Relaxed surfaces of Sc3RuC4 (Immm)

Miller indices refer to the conventional cell with roughly a = 3.3 Å, b = 4.5 Å, c = 12.4 Å. A slab's termination, or an adsorbate's site, needn't be the most stable one. Unless it was free, the lattice is the bulk crystal's, which may come from another functional.

A (112) slab with C2RuSc3 beyond the crystal's formula (C38Ru10Sc30), relaxed in r2SCAN:
78
Lattice="5.5816 0 0 -1.6512 13.4641 0 0 0 26.6484" pbc="T T F"
C 3.303 7.889 7.822
C 4.426 7.23 8.016
Sc 1.625 1.588 8.146
Sc 1.109 8.365 8.098
C 5.211 0.826 8.369
Sc 2.744 5.66 8.41
Ru 0.026 5.684 8.546
Ru -0.744 12.455 8.533
Sc 2.032 12.588 8.468
C 1.167 3.94 8.623
C 0.439 10.66 8.616
Sc 4.598 2.93 8.798
Sc 3.821 9.914 8.767
C 2.368 3.493 9.251
C 1.628 10.314 9.266
C 1.314 6.854 9.827
C 2.117 0.103 9.883
Sc 5.418 0.588 10.603
Sc 4.6 7.315 10.564
C 2.379 6.445 10.669
C 1.548 13.179 10.723
Ru 3.62 4.622 10.85
Sc 0.829 4.616 10.905
Sc 0.023 11.375 10.894
Ru 2.812 11.374 10.88
C 4.062 9.544 11.039
C 4.852 2.804 11.088
Sc 1.831 8.711 11.14
Sc 2.633 1.969 11.166
C -0.38 9.196 11.844
C 0.416 2.463 11.878
C 4.843 5.729 12.316
C 4.012 12.452 12.382
Sc 2.628 6.246 13.01
Sc 1.806 12.976 13.048
C 0.404 5.398 13.115
C -0.421 12.118 13.149
Ru 1.651 3.565 13.324
Sc 4.442 3.565 13.324
Ru 0.826 10.297 13.324
Sc 3.616 10.297 13.324
C 2.899 1.732 13.533
C 2.072 8.476 13.499
Sc 0.674 0.884 13.639
Sc -0.154 7.618 13.6
C 4.041 1.401 14.332
C 3.221 8.142 14.267
C 2.887 4.667 14.77
C 2.032 11.398 14.805
Sc 0.67 5.161 15.483
Sc -0.179 11.883 15.508
C 4.032 4.326 15.561
C 3.171 11.05 15.61
Sc 2.473 2.514 15.744
Ru 5.264 2.508 15.798
Sc 1.628 9.22 15.754
Ru 4.421 9.22 15.768
C 0.103 7.415 15.926
C 0.923 0.685 15.979
Sc 3.466 6.542 16.046
Sc 2.632 13.279 16.085
C 1.988 0.276 16.821
C 1.185 7.027 16.765
C 0.934 3.637 17.397
C 0.023 10.28 17.383
Sc 4.286 4.2 17.851
Sc 3.412 10.68 17.882
C 2.135 3.19 18.025
C 1.213 9.934 18.032
Ru 3.276 1.446 18.102
Ru 2.395 8.139 18.115
Sc 0.559 1.469 18.239
Sc -0.381 8.006 18.18
C 3.673 6.304 18.279
Sc 1.677 5.542 18.502
Sc 0.542 12.229 18.551
C 2.806 13.364 18.633
C 3.93 12.705 18.826

A (112) slab with C4Sc6 beyond the crystal's formula (C36Ru8Sc30), relaxed in r2SCAN:
74
Lattice="8.2426 0 0 1.8013 9.1175 0 0 0 26.6484" pbc="T T F"
C 5.061 6.458 7.817
C 5.102 5.151 8.003
Sc 7.36 3.953 8.09
Sc 4.312 8.537 8.187
Sc 2.856 5.728 8.444
Sc 6.27 1.078 8.528
Ru 4.668 3.298 8.537
C 3.934 1.267 8.646
Sc 2.065 2.595 8.759
C 8.584 5.639 8.828
Sc 7.041 7.125 8.844
C 1.052 4.49 9.207
C 4.357 0.069 9.288
C 6.374 2.872 9.841
C 3.203 7.46 9.799
Sc 0.411 0.423 10.604
Sc 5.396 5.009 10.568
C 6.686 1.75 10.703
C 3.406 6.364 10.697
Ru 2.682 4.243 10.795
Sc 9.28 6.544 10.819
Sc 4.294 1.991 10.926
Ru 7.675 8.839 10.913
C 1.911 2.156 11.042
Sc 8.169 3.52 11.134
C 6.896 6.75 11.091
Sc 4.962 8.072 11.184
C 2.28 1.054 11.87
C 7.287 5.619 11.868
C 4.255 3.906 12.313
C 9.294 8.453 12.322
Sc 6.645 1.46 13.042
Sc 3.378 6.016 12.997
C 4.633 2.777 13.133
C 9.654 7.337 13.115
Ru 3.901 0.687 13.307
Sc 2.254 2.988 13.324
Ru 8.85 5.289 13.341
Sc 7.276 7.547 13.324
C 8.118 3.198 13.516
C 4.898 7.756 13.533
Sc 6.106 4.515 13.607
Sc 2.931 9.077 13.651
C 8.496 2.07 14.335
C 5.258 6.64 14.327
C 5.464 0.357 14.78
C 2.228 4.921 14.779
Sc 4.582 2.455 15.514
Sc 9.59 7.021 15.464
C 2.597 3.819 15.606
C 7.656 8.343 15.557
Sc 8.457 3.985 15.723
Ru 6.877 6.254 15.735
Sc 5.272 8.549 15.83
Ru 1.826 1.733 15.854
C 6.064 4.225 15.945
Sc 4.097 5.552 16.044
C 2.904 8.729 15.952
Sc 7.355 0.966 16.081
C 6.377 3.104 16.808
C 3.106 7.633 16.849
C 3.456 1.485 17.442
C 8.394 5.907 17.36
C 4.167 0.337 17.82
Sc 7.511 7.968 17.805
Sc 2.443 3.38 17.89
C 8.817 4.709 18.002
Ru 8.083 2.678 18.111
Sc 6.48 4.897 18.12
Sc 1.652 0.247 18.205
Sc 1.998 6.556 18.461
C 7.648 0.824 18.646
Sc 5.391 2.022 18.559
C 9.491 8.635 18.831

A (112) slab with C8Sc6 beyond the crystal's formula (C40Ru8Sc30), relaxed in r2SCAN:
78
Lattice="8.2426 0 0 1.8013 9.1175 0 0 0 26.6484" pbc="T T F"
C 8.284 1.975 7.703
C 5.027 6.489 7.804
C 0.607 0.864 8.036
C 5.075 5.182 7.997
Sc 7.34 3.947 8.058
Sc 4.245 8.571 8.208
Sc 6.267 1.116 8.49
Sc 2.848 5.74 8.47
Ru 4.641 3.34 8.557
C 3.931 1.301 8.67
Sc 2.038 2.625 8.761
C 8.594 5.668 8.808
Sc 7.005 7.149 8.827
C 4.333 0.106 9.305
C 1.021 4.555 9.299
C 6.351 2.888 9.855
C 3.185 7.452 9.867
Sc 0.401 0.422 10.534
Sc 5.379 5.003 10.577
C 6.666 1.759 10.696
C 3.417 6.353 10.727
Sc 9.27 6.582 10.81
Sc 4.277 1.997 10.931
Ru 2.617 4.287 10.895
Ru 7.653 8.843 10.909
C 1.878 2.169 11.05
C 6.903 6.739 11.063
Sc 8.145 3.519 11.154
Sc 4.962 8.081 11.205
C 2.256 1.057 11.851
C 7.275 5.624 11.867
C 4.259 3.908 12.327
C 9.289 8.458 12.301
Sc 6.631 1.452 13.032
Sc 3.389 6.017 13.032
C 4.642 2.782 13.128
C 9.661 7.336 13.093
Sc 2.254 2.988 13.324
Ru 8.895 5.271 13.293
Sc 7.276 7.547 13.324
Ru 3.856 0.705 13.355
C 8.109 3.194 13.52
Sc 6.12 4.523 13.616
C 4.891 7.757 13.555
Sc 2.921 9.076 13.616
C 8.492 2.067 14.321
C 5.263 6.635 14.347
C 5.475 0.352 14.782
C 2.252 4.919 14.797
Sc 9.591 7.012 15.444
Sc 4.606 2.457 15.495
C 2.63 3.806 15.598
C 7.649 8.354 15.585
Sc 8.474 3.979 15.717
Ru 6.9 6.251 15.739
Ru 1.891 1.689 15.753
Sc 5.282 8.511 15.838
C 2.892 8.74 15.922
C 6.085 4.216 15.952
Sc 7.372 0.972 16.072
Sc 4.107 5.554 16.115
C 6.399 3.088 16.794
C 3.125 7.641 16.782
C 3.487 1.42 17.349
C 8.418 5.869 17.344
C 4.157 0.308 17.84
Sc 7.547 7.944 17.822
Sc 2.47 3.35 17.888
C 8.82 4.675 17.978
Ru 8.11 2.635 18.092
Sc 1.66 0.236 18.178
Sc 6.484 4.859 18.158
Sc 2.065 6.522 18.441
Sc 5.411 2.029 18.59
C 3.901 5.112 18.612
C 7.676 0.794 18.652
C 9.525 8.604 18.844
C 4.467 4.001 18.945

A (112) slab with C8Sc6 beyond the crystal's formula (C40Ru8Sc30), relaxed in r2SCAN:
78
Lattice="6.7825 0 0 1.3589 11.0803 0 0 0 26.6484" pbc="T T F"
C 1.394 1.482 7.728
C 1.956 6.975 7.776
C 1.175 5.937 8.019
C 0.992 0.3 8.086
Sc 2.101 3.544 8.106
Sc 2.698 9.065 8.204
Sc 6.087 2.186 8.472
Sc 6.658 7.837 8.493
C 4.406 3.89 8.648
Ru 6.343 4.906 8.572
Sc 3.913 6.149 8.748
Sc 3.235 0.542 8.795
C 4.847 9.434 8.779
C 3.942 2.705 9.269
C 4.527 8.234 9.388
C 0.565 3.417 9.845
C 1.235 8.938 9.895
Sc 0.568 0.056 10.531
Sc 1.249 5.631 10.579
C 6.814 2.379 10.687
C 7.472 7.938 10.741
Sc 5.881 9.722 10.831
Ru 4.828 1.426 10.91
Sc 5.184 4.151 10.912
Ru 5.494 6.936 10.893
C 2.862 0.349 11.043
C 3.529 5.887 11.052
Sc 2.315 2.666 11.158
Sc 2.981 8.202 11.209
C 3.746 10.357 11.849
C 3.064 4.807 11.858
C 5.777 0.031 12.312
C 6.459 5.572 12.327
Sc 6.567 2.162 13.032
Sc 7.226 7.716 13.035
C 5.99 4.474 13.115
C 6.66 10.027 13.107
Sc 3.677 0.697 13.324
Ru 4.014 3.454 13.329
Sc 4.357 6.237 13.324
Ru 4.7 9.021 13.32
C 2.053 2.448 13.541
C 2.723 8 13.534
Sc 1.487 4.759 13.613
Sc 2.146 10.313 13.616
C 1.578 1.363 14.336
C 2.254 6.902 14.321
C 4.967 2.117 14.8
C 5.65 7.668 14.79
Sc 5.732 4.272 15.439
Sc 6.398 9.808 15.49
C 4.492 1.046 15.605
C 5.185 6.588 15.597
Sc 3.529 8.324 15.736
Ru 3.885 11.049 15.738
Sc 2.833 2.753 15.817
Ru 3.219 5.538 15.756
C 1.241 4.536 15.908
C 1.899 10.096 15.961
Sc 6.787 1.338 16.117
Sc 7.464 6.843 16.069
C 0.696 3.537 16.753
C 1.366 9.058 16.803
C 4.186 4.24 17.26
C 4.771 9.77 17.379
Sc 4.119 0.853 17.853
C 3.867 3.041 17.869
Sc 4.8 6.325 17.9
C 4.307 8.584 18
Ru 2.37 7.568 18.076
Sc 2.056 4.638 18.156
Sc 2.627 10.289 18.176
Sc 6.015 3.41 18.445
Sc 6.613 8.931 18.542
C 6.362 1.094 18.563
C 7.538 6.538 18.63
C 6.757 5.499 18.873
C 7.319 10.992 18.921

A (112) slab with RuSc3 beyond the crystal's formula (C36Ru10Sc30), relaxed in r2SCAN:
76
Lattice="6.7825 0 0 1.3589 11.0803 0 0 0 26.6484" pbc="T T F"
C 1.317 1.469 7.811
C 0.742 0.296 8.139
Sc 2.008 3.509 8.104
Sc 2.808 9.205 8.159
Sc 6.025 2.119 8.387
Sc 6.675 7.631 8.439
Ru 7.024 10.362 8.532
Ru 6.279 4.858 8.621
C 5.126 9.425 8.604
C 4.361 3.88 8.652
Sc 3.164 0.611 8.757
Sc 3.907 6.117 8.81
C 4.586 8.262 9.242
C 3.906 2.727 9.307
C 1.235 8.94 9.803
C 0.515 3.451 9.871
Sc 0.593 0.095 10.567
Sc 1.247 5.612 10.637
C 6.795 2.413 10.695
C 7.485 7.922 10.66
Ru 5.523 6.917 10.849
Ru 4.83 1.399 10.88
Sc 5.164 4.146 10.918
Sc 5.86 9.698 10.885
C 2.865 0.375 11.064
C 3.539 5.898 11.065
Sc 3 8.213 11.136
Sc 2.313 2.675 11.166
C 3.75 10.356 11.848
C 3.061 4.82 11.884
C 5.779 0.04 12.333
C 6.451 5.581 12.369
Sc 6.559 2.169 13.034
Sc 7.237 7.716 13.011
C 5.978 4.481 13.148
C 6.665 10.023 13.118
Sc 3.677 0.697 13.324
Ru 4.016 3.461 13.339
Sc 4.357 6.237 13.324
Ru 4.697 9.014 13.31
C 2.048 2.451 13.53
C 2.735 7.994 13.5
Sc 1.476 4.758 13.638
Sc 2.155 10.305 13.614
C 1.576 1.354 14.315
C 2.262 6.894 14.279
C 4.963 2.118 14.801
C 5.653 7.655 14.764
Sc 5.713 4.262 15.512
Sc 6.401 9.8 15.482
C 4.489 1.019 15.584
C 5.174 6.576 15.584
Sc 3.55 8.329 15.731
Sc 2.853 2.776 15.764
Ru 3.19 5.558 15.799
Ru 3.883 11.075 15.768
C 1.228 4.552 15.989
Sc 7.466 6.863 16.011
C 1.919 10.062 15.953
Sc 6.761 1.299 16.081
C 0.696 3.534 16.845
C 1.416 9.023 16.777
C 4.807 9.748 17.341
C 4.127 4.213 17.407
Sc 4.806 6.358 17.838
Sc 4.191 0.784 17.891
C 3.587 3.05 18.044
Ru 2.434 7.617 18.028
C 4.352 8.594 17.997
Ru 1.689 2.112 18.116
Sc 2.038 4.844 18.21
Sc 2.688 10.356 18.262
C 6.612 1.099 18.509
Sc 5.905 3.27 18.489
Sc 6.706 8.965 18.544
C 7.397 11.006 18.838
